Relaxed structures: Hf2CSe

In Hf2CSe, every Se atom was replaced by S or Te. Each began in the structure of Hf2CSe, and the atoms and the lattice relaxed within its symmetry.

Hf2CSe (P63/mmc), relaxed in PBEsol (VASP):
{"group": "P6_3/mmc", "cell": {"a": 3.396, "c": 12.346}, "sites": [["C", "2a", 0, 0, 0], ["Hf", "4f", "1/3", "2/3", 0.5953], ["Se", "2c", "1/3", "2/3", 0.25]]}

Hf2CSe (P63/mmc), relaxed in LDA (GPAW):
{"group": "P6_3/mmc", "cell": {"a": 3.376, "c": 12.259}, "sites": [["C", "2a", 0, 0, 0], ["Hf", "4f", "1/3", "2/3", 0.5955], ["Se", "2c", "1/3", "2/3", 0.25]]}

Hf2CSe (P63/mmc), relaxed in rSCAN (GPAW):
{"group": "P6_3/mmc", "cell": {"a": 3.431, "c": 12.407}, "sites": [["C", "2a", 0, 0, 0], ["Hf", "4f", "1/3", "2/3", 0.5945], ["Se", "2c", "1/3", "2/3", 0.25]]}

Hf2CSe (P63/mmc), relaxed in OFR2 (VASP):
{"group": "P6_3/mmc", "cell": {"a": 3.412, "c": 12.346}, "sites": [["C", "2a", 0, 0, 0], ["Hf", "4f", "1/3", "2/3", 0.595], ["Se", "2c", "1/3", "2/3", 0.25]]}

Hf2CS (P63/mmc), relaxed in r2SCAN (VASP):
{"group": "P6_3/mmc", "cell": {"a": 3.374, "c": 11.994}, "sites": [["C", "2a", 0, 0, 0], ["Hf", "4f", "1/3", "2/3", 0.5994], ["S", "2c", "1/3", "2/3", 0.25]]}

Hf2CS (P63/mmc), relaxed in PBEsol (VASP):
{"group": "P6_3/mmc", "cell": {"a": 3.342, "c": 11.942}, "sites": [["C", "2a", 0, 0, 0], ["Hf", "4f", "1/3", "2/3", 0.6004], ["S", "2c", "1/3", "2/3", 0.25]]}

Hf2CS (P63/mmc), relaxed in OFR2 (VASP):
{"group": "P6_3/mmc", "cell": {"a": 3.359, "c": 11.961}, "sites": [["C", "2a", 0, 0, 0], ["Hf", "4f", "1/3", "2/3", 0.6], ["S", "2c", "1/3", "2/3", 0.25]]}

Hf2CTe (P63/mmc), relaxed in PBEsol (VASP):
{"group": "P6_3/mmc", "cell": {"a": 3.476, "c": 13.027}, "sites": [["C", "2a", 0, 0, 0], ["Hf", "4f", "1/3", "2/3", 0.5879], ["Te", "2c", "1/3", "2/3", 0.25]]}

Hf2CTe (P63/mmc), relaxed in LDA (GPAW):
{"group": "P6_3/mmc", "cell": {"a": 3.453, "c": 12.919}, "sites": [["C", "2a", 0, 0, 0], ["Hf", "4f", "1/3", "2/3", 0.5882], ["Te", "2c", "1/3", "2/3", 0.25]]}

Hf2CTe (P63/mmc), relaxed in rSCAN (GPAW):
{"group": "P6_3/mmc", "cell": {"a": 3.514, "c": 13.083}, "sites": [["C", "2a", 0, 0, 0], ["Hf", "4f", "1/3", "2/3", 0.5877], ["Te", "2c", "1/3", "2/3", 0.25]]}

Hf2CTe (P63/mmc), relaxed in OFR2 (VASP):
{"group": "P6_3/mmc", "cell": {"a": 3.496, "c": 13.012}, "sites": [["C", "2a", 0, 0, 0], ["Hf", "4f", "1/3", "2/3", 0.5879], ["Te", "2c", "1/3", "2/3", 0.25]]}

Hf2CS (P63/mmc), held on the lattice of Hf2CSe, relaxed in r2SCAN (VASP):
{"group": "P6_3/mmc", "cell": {"a": 3.43, "c": 12.39}, "sites": [["C", "2a", 0, 0, 0], ["Hf", "4f", "1/3", "2/3", 0.5975], ["S", "2c", "1/3", "2/3", 0.25]]}

Hf2CS (P63/mmc), held on the lattice of Hf2CSe, relaxed in PBEsol (VASP):
{"group": "P6_3/mmc", "cell": {"a": 3.396, "c": 12.346}, "sites": [["C", "2a", 0, 0, 0], ["Hf", "4f", "1/3", "2/3", 0.5987], ["S", "2c", "1/3", "2/3", 0.25]]}

Hf2CS (P63/mmc), held on the lattice of Hf2CSe, relaxed in OFR2 (VASP):
{"group": "P6_3/mmc", "cell": {"a": 3.412, "c": 12.346}, "sites": [["C", "2a", 0, 0, 0], ["Hf", "4f", "1/3", "2/3", 0.5982], ["S", "2c", "1/3", "2/3", 0.25]]}
